Relaxed structures from a DFT study of these cases:
- N on O's site with added H near the interface of amorphous HfO2 on amorphous In3GaZn2O8
- N on O's site near the interface of amorphous HfO2 on amorphous In3GaZn2O8

They can include metastable forms and reference structures, such as a clean host or a free molecule. Learned potentials proposed many of the starting structures, and made any amorphous part.

A periodic cell (Ga10HHf40In30NO159Zn20, charge +1, net moment 1 μB), relaxed in r2SCAN:
261
Lattice="11 0 0 0 11 0 0 0 26.6804" pbc="T T T"
O 4.334 5.719 0.335
In 1.736 9.243 0.256
O 5.066 0 0.518
Ga 0.848 4.079 0.723
O 3.476 8.24 0.735
In 9.629 1.827 0.931
O 10.527 5.391 0.91
Zn 5.045 1.871 1.061
O 0.413 7.773 1.117
O 6.983 5.299 1.431
Zn 6.916 7.396 1.428
O 7.427 9.623 1.472
O 8.868 7.325 1.601
In 9.627 9.379 1.791
O 0.564 2.619 1.883
In 4.874 9.484 1.949
O 0.712 10.189 1.907
In 1.855 0.946 1.989
O 1.934 5 2.037
In 3.664 6.483 2.118
Zn 7.224 0.422 2.194
In 8.87 5.256 2.311
O 3.546 2.156 2.404
Zn 5.906 4.105 2.444
Ga 0.734 6.44 2.385
O 9.239 0.396 2.466
O 6.379 2.255 2.526
O 9.107 3.191 2.731
O 5.39 7.587 2.773
O 3.146 10.402 2.919
Zn 3.011 3.775 3.324
O 2.114 7.305 3.299
O 4.582 4.989 3.489
O 5.823 10.699 3.519
Zn 4.291 0.86 3.749
O 10.541 5.844 3.662
In 1.579 9.229 3.709
Zn 7.737 2.395 3.946
In 10.958 3.449 3.901
O 10.294 9.07 3.892
O 0.689 1.304 4.134
O 7.922 5.604 4.233
In 9.991 0.122 4.493
In 5.793 6.561 4.661
In 9.281 7.348 4.666
O 8.056 0.68 4.947
O 1.862 3.732 4.914
O 7.326 8.06 4.863
In 6.718 9.923 5.271
O 3.506 1.29 5.431
O 9.842 3.641 5.633
O 7.089 3.082 5.669
O 3.859 6.852 5.689
Ga 8.117 4.634 5.841
O 1.901 9.222 5.761
In 1.548 1.563 6.032
In 2.637 5.227 6.223
O 4.802 9.618 6.245
O 6.337 5.487 6.361
O 10.811 0.149 6.471
O 9.929 7.96 6.545
Ga 3.386 8.41 6.546
Ga 4.351 0.332 6.75
Zn 5.529 3.577 6.857
Zn 0.356 9.227 6.922
In 7.666 1.423 6.957
O 7.501 10.342 7.182
O 5.591 1.543 7.35
O 8.843 5.32 7.432
O 3.835 4.173 7.494
O 1.032 5.51 7.455
In 10.582 3.991 7.667
O 0.969 2.268 7.93
Ga 9.165 7.066 7.92
N 3.014 0.191 8.063
O 9.142 2.325 8.06
Zn 6.378 6.046 8.168
O 2.859 8.06 8.288
In 10.355 0.577 8.535
H 3.27 1.006 8.63
O 7.551 7.549 8.734
O 6.337 4.049 8.797
O 0.467 9.746 8.834
Zn 1.474 6.708 8.953
In 7.036 9.671 9.063
O 10.428 7.016 9.277
Zn 5.448 1.373 9.391
Zn 1.879 2.124 9.613
In 4.307 4.444 9.551
In 2.528 9.711 9.629
O 5.017 10.431 9.57
O 7.315 1.247 9.665
In 8.046 3.364 9.742
O 9.051 10.056 9.725
O 10.075 4.233 9.805
O 5.279 6.4 9.811
O 3.925 2.422 9.878
O 2.634 5.639 10.238
Ga 10.475 8.799 10.251
O 10.463 1.255 10.497
O 1.327 8.052 10.711
O 2.263 0.478 10.764
Ga 9.812 5.911 10.77
In 7.013 7.057 10.989
In 3.778 7.178 11.103
O 6.633 9.086 11.124
In 8.541 0.581 11.234
O 8.019 5.256 11.15
O 1.614 2.987 11.315
O 9.162 7.669 11.319
O 3.568 9.155 11.549
Ga 5.164 10.142 11.552
In 10.557 3.062 11.688
O 8.469 2.695 11.775
Zn 0.737 0.393 11.899
In 3.586 1.916 11.961
O 4.051 4.079 12.082
O 10.784 9.699 12.071
O 5.449 0.903 12.208
In 2.032 4.829 12.152
O 10.865 5.263 12.185
O 5.404 6.764 12.526
In 1.323 8.354 12.805
Zn 8.032 4.234 12.903
O 8.042 10.697 13.012
In 9.111 8.807 13.101
O 10.784 1.508 13.181
O 2.608 6.627 13.171
Ga 4.98 5.109 13.261
O 2.603 1.001 13.579
O 5.2 9.863 13.651
O 6.386 4.095 13.79
O 10.693 7.519 13.879
O 1.201 3.942 13.976
O 7.712 7.681 14.047
Zn 5.863 8.056 13.98
Hf 6.362 0.426 14.22
O 9.197 4.576 14.407
Hf 10.953 5.605 14.401
Zn 3.382 10.376 14.351
Zn 9.784 0.714 14.73
Hf 1.18 2.038 14.712
O 2.242 8.777 14.674
O 4.305 5.305 14.993
O 5.19 1.932 15.08
O 8.074 0.416 15.397
Hf 3.141 7.006 15.362
O 0.494 10.948 15.382
Zn 8.268 6.724 15.571
O 10.431 2.422 15.689
O 4.901 7.99 15.667
Hf 5.812 3.898 15.769
O 1.475 5.94 15.831
O 2.461 2.393 16.232
O 5.847 10.767 16.171
O 9.98 5.958 16.261
O 3.112 10.727 16.296
O 7.476 2.797 16.365
Hf 9.242 3.864 16.439
O 6.942 5.451 16.381
Hf 1.362 9.741 16.683
Hf 4.34 1.212 16.85
O 7.641 7.953 17.042
Hf 5.813 8.945 17.207
Hf 7.788 0.919 17.326
O 4.663 3.41 17.345
O 2.515 7.842 17.289
O 10.804 8.295 17.374
O 0.135 4.123 17.594
Hf 0.644 6.424 17.67
O 9.486 10.69 17.658
Hf 2.016 3.323 17.924
O 8.615 4.649 18.22
O 5.944 1.278 18.314
O 9.231 2.085 18.251
Hf 9.043 8.813 18.334
Hf 7.068 6.027 18.352
O 5.305 7.392 18.422
O 4.494 9.91 18.528
O 7.228 10.034 18.521
O 1.291 10.673 18.477
O 3.361 1.884 18.677
O 2.187 5.193 18.716
O 0.887 2.138 19.123
Hf 10.481 0.567 19.236
Hf 5.24 3.002 19.442
Hf 10.045 3.683 19.437
O 5.976 4.823 19.357
Hf 3.597 8.152 19.362
O 10.673 5.877 19.506
O 8.339 7.195 19.49
O 1.48 7.72 19.731
O 10.011 9.488 19.997
Hf 5.908 10.706 20.045
Hf 2.505 0.667 20.088
O 6.826 2.434 20.505
Hf 1.524 5.782 20.643
O 4.52 1.038 20.729
O 9.822 1.945 20.71
O 8.717 4.504 20.741
O 3.62 6.589 20.656
O 2.721 9.701 20.731
O 5.094 9.044 20.916
O 0.639 0.182 21.006
O 0.492 3.992 21.032
O 4.278 3.687 21.131
Hf 9.29 6.354 21.143
Hf 0.703 9.073 21.192
O 7.343 10.668 21.392
O 2.302 1.92 21.713
O 0.1 6.981 21.883
Hf 7.49 3.476 21.995
Hf 0.322 2.142 22.077
O 8.025 7.616 22.097
Hf 4.399 5.49 22.202
O 6.411 5.196 22.386
O 2.262 5.634 22.535
Hf 4.151 2.145 22.646
Hf 3.91 9.124 22.588
Hf 8.206 9.529 22.671
O 1.964 8.559 22.82
O 10.22 9.402 22.798
O 4.192 0.023 23.116
O 8.854 5.37 23.092
O 6.189 2.354 23.259
O 8.893 2.606 23.283
O 4.808 7.359 23.279
O 4.037 4.051 23.613
O 0.609 0.667 23.725
O 0.444 3.246 23.805
Hf 7.254 6.583 23.803
Hf 1.355 6.862 23.824
O 7.271 8.643 24.272
O 8.613 10.916 24.271
Hf 9.732 4.192 24.532
O 3.222 1.836 24.559
Hf 7.516 1.704 24.687
Hf 10.512 10.245 24.691
O 6.133 0.178 24.925
O 10.929 5.904 24.899
O 3.74 9.188 24.867
O 5.753 5.778 25.006
O 2.802 6.293 25.055
O 0.586 8.496 25.239
Hf 4.127 0.111 25.257
Hf 1.182 1.889 25.264
O 8.063 3.497 25.511
O 8.395 6.268 25.509
Hf 3.879 4.299 25.584
Hf 4.481 7.367 25.595
Hf 7.284 9.873 26.07
O 10.845 0.564 26.203
O 10.611 3.123 26.183
O 9.295 9.139 26.221
O 5.316 3.129 26.335
O 2.184 3.507 26.278
Zn 6.779 4.689 26.301
Hf 10.037 7.108 26.341
O 2.385 0.306 26.506
O 6.035 8.28 26.566
O 7.911 0.951 26.667

A periodic cell (Ga10HHf40In30NO159Zn20, charge +3, net moment 1 μB), relaxed in r2SCAN:
261
Lattice="11 0 0 0 11 0 0 0 26.6804" pbc="T T T"
O 5.16 3.31 0.041
O 4.298 5.826 0.349
In 1.671 9.283 0.273
O 5.017 0.001 0.519
Ga 0.78 4.109 0.696
O 3.417 8.305 0.734
In 9.589 1.851 0.91
O 10.425 5.445 0.855
O 0.278 7.805 1.134
Zn 4.885 1.784 1.211
O 6.989 5.457 1.365
O 7.375 9.673 1.479
Zn 6.878 7.518 1.559
In 9.593 9.393 1.787
O 0.514 2.65 1.854
Zn 5.679 4.149 1.929
O 0.65 10.203 1.92
In 1.781 0.975 2.024
O 1.87 5.02 2.004
In 4.78 9.541 1.986
In 3.586 6.552 2.123
Zn 7.16 0.487 2.186
O 8.762 7.445 2.223
In 8.789 5.218 2.316
O 9.2 0.398 2.398
O 6.399 2.334 2.382
Ga 0.645 6.437 2.369
O 3.474 2.087 2.632
O 9.074 3.181 2.749
O 5.285 7.654 2.803
O 3.05 10.411 2.973
Zn 2.994 3.829 3.307
O 4.581 4.991 3.341
O 2.009 7.311 3.282
O 5.684 10.797 3.515
O 10.506 5.729 3.63
In 1.509 9.232 3.711
Zn 7.528 2.547 3.896
In 10.911 3.543 3.89
Zn 4.062 0.746 4.056
O 0.627 1.38 4.113
O 10.296 9.185 4.091
O 7.851 5.529 4.282
In 9.877 0.284 4.4
In 9.056 7.37 4.419
In 5.73 6.457 4.614
O 7.921 0.741 4.813
O 1.864 3.715 4.942
O 7.139 8.026 4.886
In 6.606 9.923 5.178
O 3.799 6.796 5.648
O 7.093 3.15 5.687
O 9.883 3.663 5.714
O 3.289 0.936 5.834
O 1.79 9.139 5.768
Ga 8.139 4.654 5.918
In 1.428 1.722 5.991
O 4.728 9.553 6.188
In 2.605 5.212 6.262
Zn 10.89 9.114 6.279
O 10.615 0.164 6.426
O 6.29 5.517 6.439
O 9.726 7.629 6.381
Ga 3.321 8.359 6.5
In 7.675 1.424 6.827
Zn 5.538 3.594 6.913
O 7.511 10.331 7.038
Ga 4.434 0.161 7.067
O 5.615 1.556 7.204
H 1.586 10.335 7.355
O 3.826 4.19 7.532
O 1.022 5.54 7.504
O 8.733 5.163 7.641
In 10.608 4.008 7.718
Ga 9.123 6.951 7.928
O 0.933 2.239 7.954
Zn 6.106 6.395 8.044
O 9.025 2.314 8.12
O 2.99 8.04 8.309
O 0.415 9.17 8.277
N 1.214 10.235 8.315
In 10.322 0.669 8.486
O 7.547 7.588 8.716
O 4.513 10.668 8.834
O 6.212 3.656 8.931
Zn 1.514 6.797 8.936
In 7.19 9.739 8.953
Zn 5.521 1.554 9.273
O 10.393 6.981 9.308
Zn 2.012 2.019 9.54
In 4.285 4.423 9.587
O 9.293 9.998 9.598
O 7.196 0.753 9.67
In 8.086 3.553 9.676
In 2.853 9.716 9.712
O 10.15 4.216 9.833
O 5.328 6.34 9.8
O 3.917 2.392 9.874
O 2.639 5.712 10.25
Ga 10.455 8.714 10.327
O 10.487 1.187 10.487
O 1.315 8.25 10.648
O 2.309 0.44 10.768
Ga 9.842 5.893 10.802
O 6.462 9.092 10.832
In 7.057 7.086 10.934
O 8.051 5.269 11.131
In 8.568 0.563 11.218
In 3.868 7.132 11.173
O 1.648 2.963 11.255
O 9.142 7.685 11.372
O 8.46 2.677 11.637
In 10.595 3.013 11.644
O 3.743 9.145 11.558
Zn 0.775 0.363 11.898
In 3.61 1.891 11.932
Ga 5.337 10.082 11.861
O 4.093 4.096 12.025
In 2.053 4.803 12.124
O 10.774 9.7 12.147
O 10.894 5.249 12.193
O 5.465 0.882 12.254
O 5.516 6.753 12.527
In 1.333 8.347 12.808
Zn 8.068 4.159 12.883
O 7.933 10.595 12.915
O 2.662 6.644 13.09
O 10.804 1.502 13.169
Ga 5.046 5.076 13.233
In 9.15 8.81 13.198
O 2.638 0.976 13.557
O 6.42 4.029 13.769
O 5.282 9.812 13.751
O 10.734 7.478 13.877
O 1.263 3.93 13.952
O 7.764 7.647 14.086
Zn 5.918 7.953 14.088
Hf 6.415 0.451 14.288
O 9.228 4.509 14.387
Hf 10.973 5.557 14.396
Zn 3.396 10.379 14.382
O 2.294 8.757 14.643
Hf 1.242 2.035 14.697
Zn 9.88 0.707 14.787
O 4.348 5.308 14.946
O 5.19 1.916 15.092
O 8.149 0.392 15.356
Hf 3.161 6.997 15.362
O 0.572 10.928 15.372
Zn 8.308 6.696 15.615
O 10.508 2.414 15.694
O 4.916 7.969 15.713
Hf 5.831 3.888 15.767
O 1.505 5.914 15.809
O 2.502 2.376 16.229
O 10.005 5.918 16.246
O 5.927 10.784 16.204
O 7.498 2.759 16.323
O 3.166 10.697 16.312
Hf 9.267 3.824 16.442
O 6.949 5.438 16.382
Hf 1.401 9.718 16.711
Hf 4.367 1.205 16.879
O 7.66 7.944 17.05
Hf 5.839 8.942 17.244
Hf 7.812 0.893 17.32
O 4.7 3.406 17.346
O 2.523 7.83 17.262
O 10.823 8.276 17.364
O 0.157 4.115 17.595
O 9.513 10.678 17.641
Hf 0.669 6.406 17.657
Hf 2.03 3.313 17.917
O 9.253 2.081 18.218
O 8.629 4.633 18.208
O 5.978 1.281 18.327
Hf 9.07 8.8 18.336
Hf 7.085 6.014 18.362
O 5.334 7.395 18.451
O 4.522 9.921 18.538
O 7.261 10.032 18.532
O 1.319 10.66 18.482
O 3.385 1.887 18.682
O 2.213 5.183 18.704
O 0.912 2.126 19.116
Hf 10.504 0.562 19.226
Hf 10.06 3.678 19.434
O 5.994 4.822 19.376
Hf 3.637 8.159 19.403
Hf 5.254 3.004 19.456
O 10.698 5.875 19.493
O 8.366 7.182 19.484
O 1.518 7.721 19.725
O 10.033 9.486 19.992
Hf 2.529 0.675 20.102
Hf 5.935 10.73 20.054
O 6.846 2.433 20.504
Hf 1.547 5.774 20.626
O 4.538 1.049 20.739
O 9.84 1.936 20.683
O 8.738 4.505 20.742
O 3.642 6.585 20.67
O 2.745 9.709 20.74
O 5.117 9.057 20.921
O 0.656 0.182 21.002
O 0.505 3.986 21.021
Hf 9.311 6.353 21.141
O 4.301 3.69 21.155
Hf 0.727 9.073 21.182
O 7.371 10.696 21.392
O 2.316 1.926 21.721
O 0.129 6.978 21.868
Hf 7.487 3.489 21.986
Hf 0.331 2.135 22.064
O 8.029 7.621 22.072
Hf 4.409 5.484 22.226
O 6.417 5.211 22.376
O 2.273 5.6 22.524
Hf 3.935 9.144 22.597
Hf 8.23 9.529 22.646
Hf 4.158 2.157 22.671
O 1.99 8.558 22.812
O 10.245 9.394 22.79
O 4.192 0.043 23.126
O 8.843 5.392 23.096
O 8.923 2.601 23.241
O 6.203 2.355 23.256
O 4.842 7.375 23.277
O 0.629 0.664 23.728
O 4.073 4.05 23.659
O 0.456 3.238 23.793
Hf 7.224 6.621 23.769
Hf 1.395 6.859 23.778
O 7.267 8.67 24.245
O 8.634 10.906 24.246
Hf 9.736 4.163 24.475
Hf 7.546 1.676 24.65
O 3.234 1.851 24.597
Hf 10.521 10.257 24.674
O 10.942 5.901 24.826
O 6.125 0.197 24.934
O 3.729 9.2 24.856
O 5.744 5.802 25.006
O 2.819 6.296 25.038
O 0.583 8.486 25.231
Hf 4.113 0.115 25.271
Hf 1.186 1.898 25.272
O 8.02 3.509 25.442
O 8.392 6.338 25.512
Hf 3.848 4.368 25.625
Hf 4.487 7.411 25.614
Hf 7.275 9.877 26.067
O 10.834 0.569 26.192
O 10.569 3.141 26.158
O 2.129 3.567 26.248
Zn 6.932 4.862 26.229
Hf 10.105 7.103 26.216
O 9.272 9.1 26.247
O 2.362 0.336 26.535
O 7.921 0.953 26.612
O 6.048 8.286 26.569

A periodic cell (Ga10HHf40In30NO159Zn20, charge +4), relaxed in r2SCAN:
261
Lattice="11 0 0 0 11 0 0 0 26.6804" pbc="T T T"
O 5.153 3.3 0.037
In 1.68 9.285 0.226
O 4.298 5.823 0.352
O 5.017 0 0.507
Ga 0.78 4.113 0.7
O 3.403 8.293 0.74
In 9.58 1.857 0.898
O 10.436 5.451 0.876
Zn 4.872 1.778 1.208
O 0.297 7.808 1.155
O 6.984 5.448 1.372
O 7.35 9.667 1.484
Zn 6.869 7.501 1.551
In 9.545 9.401 1.774
O 0.602 10.246 1.821
O 0.509 2.656 1.859
Zn 5.671 4.136 1.909
In 1.787 0.986 1.974
O 1.878 5.012 2.019
In 4.779 9.529 1.962
Zn 7.139 0.498 2.143
In 3.582 6.545 2.128
O 8.753 7.428 2.213
In 8.79 5.209 2.312
O 9.17 0.415 2.385
O 6.384 2.327 2.385
Ga 0.647 6.421 2.38
O 3.473 2.071 2.636
O 9.066 3.175 2.751
O 5.281 7.648 2.823
O 3.025 10.398 2.919
Zn 2.998 3.813 3.3
O 4.586 4.973 3.334
O 2.008 7.308 3.312
In 1.402 9.24 3.534
O 5.664 10.779 3.512
O 10.509 5.718 3.649
Zn 7.52 2.525 3.893
In 10.912 3.512 3.883
Zn 4.028 0.706 4.046
O 10.234 9.195 4.018
O 0.631 1.338 4.088
O 7.862 5.512 4.283
In 9.864 0.286 4.374
In 9.082 7.362 4.422
In 5.771 6.403 4.584
O 7.914 0.718 4.823
O 1.866 3.645 4.941
O 7.16 7.986 4.928
In 6.616 9.891 5.134
O 3.791 6.7 5.615
O 1.744 9.257 5.574
O 7.079 3.122 5.694
O 9.859 3.592 5.698
O 3.317 0.882 5.863
Ga 8.138 4.624 5.907
In 1.43 1.616 5.974
Ga 3.256 8.35 6.078
O 4.708 9.488 6.161
In 2.592 5.118 6.262
Zn 10.91 9.184 6.332
O 10.639 0.177 6.42
O 6.284 5.481 6.434
O 9.8 7.665 6.385
In 7.676 1.403 6.829
Zn 5.534 3.579 6.928
O 7.445 10.315 7.032
Ga 4.484 0.102 7.078
O 5.612 1.539 7.252
H 2.025 9.948 7.282
O 1.006 5.408 7.505
O 3.829 4.181 7.577
O 8.766 5.169 7.605
In 10.571 3.902 7.7
Ga 9.174 6.95 7.911
O 2.437 8.131 7.887
O 0.94 2.128 7.957
Zn 6.173 6.368 8.039
O 9.037 2.261 8.141
N 1.885 9.445 8.174
O 0.516 9.415 8.339
In 10.343 0.568 8.493
O 7.592 7.561 8.716
O 4.598 10.563 8.844
O 6.23 3.692 8.944
Zn 1.405 6.62 8.97
In 7.188 9.719 8.952
Zn 5.548 1.556 9.294
O 10.445 6.995 9.317
Zn 2.034 2.148 9.52
In 4.319 4.449 9.621
O 9.303 9.953 9.57
O 7.205 0.734 9.689
In 8.097 3.529 9.692
O 10.145 4.224 9.828
O 5.286 6.422 9.767
O 3.949 2.393 9.901
In 2.96 9.895 9.956
O 2.648 5.76 10.238
Ga 10.519 8.731 10.325
O 10.48 1.172 10.484
O 1.421 8.308 10.687
O 2.223 0.563 10.771
Ga 9.828 5.898 10.816
O 6.501 9.078 10.835
In 7.057 7.075 10.928
O 8.041 5.263 11.138
In 8.58 0.565 11.229
O 1.652 3.033 11.234
In 3.854 7.166 11.241
O 9.168 7.681 11.352
O 8.468 2.676 11.647
In 10.602 3.021 11.642
O 3.855 9.191 11.669
Ga 5.501 10.108 11.938
Zn 0.738 0.384 11.951
In 3.625 1.94 11.966
O 4.096 4.145 12.009
In 2.045 4.84 12.141
O 10.764 9.7 12.137
O 10.89 5.261 12.197
O 5.478 0.922 12.282
O 5.523 6.763 12.533
Zn 8.064 4.151 12.901
In 1.31 8.359 12.857
O 7.874 10.569 12.883
O 2.663 6.668 13.09
O 10.783 1.532 13.187
Ga 5.057 5.091 13.248
In 9.125 8.801 13.18
O 2.623 0.982 13.538
O 6.407 4.012 13.771
O 5.327 9.847 13.812
O 10.713 7.485 13.889
O 1.266 3.943 13.955
O 7.761 7.612 14.065
Zn 5.927 7.963 14.115
Hf 6.419 0.51 14.335
O 9.227 4.499 14.395
Hf 10.96 5.56 14.413
Zn 3.413 10.397 14.385
Hf 1.246 2.052 14.716
O 2.305 8.769 14.656
Zn 9.897 0.716 14.838
O 4.346 5.324 14.951
O 5.149 1.936 15.107
O 8.161 0.387 15.353
Hf 3.161 7.015 15.393
O 0.592 10.939 15.364
Zn 8.3 6.709 15.628
O 10.52 2.427 15.713
O 4.917 7.988 15.726
Hf 5.818 3.9 15.782
O 1.495 5.933 15.812
O 2.499 2.394 16.243
O 5.942 10.831 16.24
O 7.485 2.751 16.304
O 9.992 5.922 16.253
O 3.172 10.71 16.311
O 6.941 5.447 16.387
Hf 9.254 3.826 16.457
Hf 1.407 9.73 16.725
Hf 4.358 1.219 16.91
O 7.653 7.967 17.044
Hf 7.802 0.897 17.333
O 2.527 7.849 17.269
Hf 5.834 8.966 17.261
O 4.701 3.422 17.363
O 10.823 8.289 17.362
O 0.146 4.132 17.604
O 9.509 10.693 17.639
Hf 0.657 6.416 17.67
Hf 2.017 3.329 17.933
O 9.241 2.099 18.214
O 8.612 4.642 18.212
Hf 9.068 8.813 18.336
O 5.978 1.302 18.351
Hf 7.073 6.031 18.371
O 5.332 7.419 18.459
O 4.514 9.948 18.545
O 7.258 10.046 18.543
O 1.318 10.676 18.483
O 3.377 1.907 18.696
O 2.204 5.202 18.707
O 0.901 2.138 19.121
Hf 10.497 0.576 19.232
Hf 10.047 3.693 19.443
O 5.985 4.847 19.391
Hf 3.63 8.178 19.419
Hf 5.25 3.026 19.472
O 10.685 5.892 19.496
O 8.359 7.198 19.483
O 1.509 7.735 19.727
O 10.028 9.5 19.989
Hf 2.522 0.689 20.113
Hf 5.927 10.749 20.068
O 6.838 2.455 20.52
Hf 1.538 5.789 20.633
O 9.827 1.949 20.683
O 8.727 4.522 20.748
O 3.631 6.602 20.677
O 2.734 9.721 20.749
O 4.53 1.065 20.75
O 5.105 9.072 20.928
O 0.647 0.195 21.003
O 0.496 4 21.02
Hf 9.3 6.369 21.146
O 4.286 3.708 21.161
Hf 0.716 9.085 21.188
O 7.366 10.714 21.4
O 2.305 1.941 21.726
O 0.119 6.988 21.872
Hf 7.482 3.508 22.002
Hf 0.319 2.147 22.065
O 8.015 7.63 22.077
Hf 4.401 5.5 22.232
O 6.408 5.227 22.384
O 2.264 5.61 22.528
Hf 3.918 9.153 22.604
Hf 4.15 2.174 22.673
Hf 8.214 9.538 22.651
O 1.974 8.567 22.819
O 10.229 9.405 22.786
O 4.177 0.053 23.128
O 8.836 5.402 23.104
O 8.916 2.611 23.25
O 6.193 2.371 23.266
O 4.821 7.388 23.291
O 0.622 0.673 23.717
O 4.065 4.067 23.661
O 0.447 3.254 23.792
Hf 7.222 6.628 23.778
Hf 1.382 6.864 23.783
O 8.621 10.912 24.249
O 7.254 8.674 24.253
Hf 9.728 4.176 24.484
O 3.229 1.87 24.595
Hf 7.535 1.684 24.653
Hf 10.509 10.273 24.666
O 10.934 5.911 24.841
O 6.117 0.198 24.922
O 3.704 9.211 24.872
O 5.74 5.809 25.01
O 2.803 6.3 25.049
O 0.563 8.494 25.23
Hf 4.107 0.13 25.261
Hf 1.176 1.915 25.259
O 8.018 3.51 25.456
O 8.391 6.341 25.526
Hf 3.844 4.368 25.627
Hf 4.473 7.411 25.61
Hf 7.255 9.879 26.062
O 10.816 0.598 26.17
O 10.567 3.159 26.164
Zn 6.93 4.872 26.229
Hf 10.101 7.112 26.236
O 2.129 3.564 26.259
O 9.257 9.105 26.252
O 2.355 0.35 26.519
O 7.9 0.951 26.617
O 6.027 8.288 26.58
